Relaxed surfaces of Ag2HgSnSeS3 (Cm)

Miller indices refer to the conventional cell with roughly a = 8.4 Å, b = 8.2 Å, c = 7.2 Å, beta = 125.1°. A slab's termination, or an adsorbate's site, needn't be the most stable one. Unless it was free, the lattice is the bulk crystal's, which may come from another functional.

A (001) slab (6 Ag, 3 Hg, 9 S, 3 Se and 3 Sn atoms), relaxed in r2SCAN with the first 14 atoms held:
24
Lattice="5.8191 0 0 -0.0918 5.8183 0 0 0 32.4701" pbc="T T F"
S 2.865 2.908 11.525
Se 0.037 5.691 11.701
Ag 1.547 1.583 13.223
Ag 4.169 4.246 13.223
S 2.988 0.064 14.67
S 5.71 2.829 14.67
Sn 4.395 1.402 16.136
Hg 1.453 4.298 16.143
S 5.796 0.022 17.548
Se 2.969 2.806 17.724
Ag 1.282 1.361 19.247
Ag 4.387 4.515 19.247
S 0.009 2.997 20.693
S 2.731 5.762 20.693
Ag 1.505 1.403 8.347
S 5.758 3.134 8.605
S 2.977 5.49 8.6
Hg 4.45 1.377 10.049
Sn 1.469 4.302 10.111
Hg 4.378 1.438 22.217
Sn 1.421 4.335 22.152
S 2.997 3.201 23.621
Se 5.587 5.467 23.78
Ag 1.471 1.466 23.979

A (010) slab (6 Ag, 3 Hg, 9 S, 3 Se and 3 Sn atoms), relaxed in r2SCAN:
24
Lattice="7.2939 0 0 -2.6165 6.8493 0 0 0 26.4442" pbc="T T F"
S 4.885 4.316 7.026
Ag 2.749 4.188 7.956
Se 6.215 0.941 8.759
Sn 5.918 3.539 8.973
S 0.821 4.564 9.249
Hg 3.995 0.376 9.747
Ag 2.318 3.401 10.92
S 4.741 4.158 11.058
Ag 4.365 6.698 11.075
S 2.191 0.832 11.333
S 5.825 0.749 13.222
Hg 5.926 3.424 13.222
Se 1.149 4.311 13.222
Sn 0.891 6.841 13.222
S 2.191 0.832 15.112
S 4.741 4.158 15.386
Ag 4.365 6.698 15.369
Ag 2.318 3.401 15.524
Hg 3.995 0.376 16.697
S 0.821 4.564 17.195
Sn 5.918 3.539 17.472
Se 6.215 0.941 17.685
Ag 2.749 4.188 18.488
S 4.885 4.316 19.418

A (001) slab (6 Ag, 3 Hg, 9 S, 3 Se and 3 Sn atoms), relaxed in r2SCAN with the first 12 atoms held:
24
Lattice="5.8191 0 0 -0.0918 5.8183 0 0 0 30.9476" pbc="T T F"
S 2.865 2.908 11.525
Se 0.037 5.691 11.701
Ag 1.547 1.583 13.223
Ag 4.169 4.246 13.223
S 2.988 0.064 14.67
S 5.71 2.829 14.67
Sn 4.395 1.402 16.136
Hg 1.453 4.298 16.143
S 5.796 0.022 17.548
Se 2.969 2.806 17.724
Ag 1.282 1.361 19.247
Ag 4.387 4.515 19.247
Ag 1.009 0.964 7.547
Ag 4.779 4.794 7.547
S 0.044 2.901 8.536
S 2.827 5.729 8.536
Sn 1.469 4.282 10.078
Hg 4.414 1.383 10.204
S -0.026 2.968 20.61
S 2.759 5.798 20.61
Sn 1.415 4.335 22.037
Hg 4.321 1.474 22.418
S 2.748 3.023 23.52
Se 0.02 5.708 23.642

A (110) slab (12 Ag, 6 Hg, 18 S, 6 Se and 6 Sn atoms), relaxed in r2SCAN with the first 22 atoms held:
48
Lattice="7.2764 0 0 2.6578 10.6825 0 0 0 30.1419" pbc="T T F"
S 2.28 1.148 11.655
S 7.247 6.489 11.655
Hg 4.701 0.622 12.447
Hg 2.392 5.963 12.447
Se 6 2.835 13.109
Se 3.691 8.176 13.109
Ag 1.227 2.079 13.755
Ag 6.194 7.42 13.755
S 2.375 4.254 14.408
S 7.342 9.595 14.408
Sn 4.677 3.816 15.061
Sn 2.367 9.157 15.061
S 0.869 0.503 15.696
S 5.836 5.845 15.696
Ag 3.324 0.129 16.157
Ag 8.291 5.47 16.157
S 4.551 2.23 16.902
S 2.242 7.571 16.902
Hg 6.972 1.704 17.695
Hg 4.663 7.045 17.695
Se 0.995 3.917 18.357
Se 5.962 9.258 18.357
Se 8.506 7.51 7.552
Se 3.661 1.983 7.779
Hg 5.54 10.398 8.281
S 7.49 3.321 8.918
Ag 2.894 6.306 8.921
Ag 5.928 1.466 9.163
S 5.019 8.276 9.166
Sn 7.448 7.974 9.733
Sn 2.331 2.819 9.866
S 3.693 4.727 10.537
S 8.505 10.07 10.51
Ag 6.223 4.263 10.828
Ag 3.72 9.7 10.876
Ag 3.48 3.033 19.089
Ag 8.464 8.425 19.064
S 4.663 5.305 19.6
S 9.531 10.68 19.65
Sn 4.612 10.462 20.217
Sn 6.924 4.629 20.388
Ag 5.504 1.639 21.033
S 8.291 6.69 20.981
Ag 3.564 6.96 21.034
S 3.056 1.653 21.125
Hg 6.457 7.914 21.768
S 4.414 8.965 22.236
S 6.73 3.368 22.302

A (11-1) slab (12 Ag, 6 Hg, 18 S, 6 Se and 6 Sn atoms), relaxed in r2SCAN with the first 22 atoms held:
48
Lattice="7.2764 0 0 -2.7345 10.7153 0 0 0 30.0936" pbc="T T F"
S 3.565 1.7 11.659
S -1.44 7.058 11.659
Hg 2.392 3.9 12.431
Hg 4.663 9.258 12.431
S -0.029 3.23 13.106
S 2.242 8.588 13.106
Ag 3.923 0.117 13.594
Ag -1.082 5.475 13.594
Se 3.691 4.995 14.464
Se -1.314 10.353 14.464
Sn 0.096 1.748 15.031
Sn 2.367 7.105 15.031
S 5.071 1.196 15.592
S 0.065 6.554 15.592
Ag 3.711 3.155 16.43
Ag -1.295 8.513 16.43
S 1.256 2.779 16.89
S 3.527 8.136 16.89
Hg 0.083 4.979 17.662
Hg 2.354 10.336 17.662
S 4.938 4.308 18.338
S -0.067 9.666 18.338
S 2.137 2.173 7.772
S 4.454 7.253 7.809
Hg -0.742 8.277 8.254
Se 5.744 3.848 8.878
Ag 3.817 9.314 8.96
Ag 1.013 3.957 9.054
Se 1.147 9.57 9.12
Sn 2.356 0.948 9.709
Sn 4.63 5.822 9.888
S 0.107 0.251 10.503
S 2.277 5.583 10.465
Ag 5.991 2.404 11.024
Ag 0.95 7.701 11.067
Ag 1.907 1.357 18.857
Ag 3.907 6.587 18.886
Se 6.539 0.755 19.585
Se 1.347 6.101 19.671
Sn 4.993 2.711 20.189
Sn 0.137 8.315 20.353
S 4.978 7.935 20.834
S 2.879 2.071 21.044
Ag 1.217 3.842 21.008
Ag 2.813 9.888 21.242
Hg 5.507 5.808 21.66
S 6.208 3.629 22.15
S 1.065 8.839 22.43
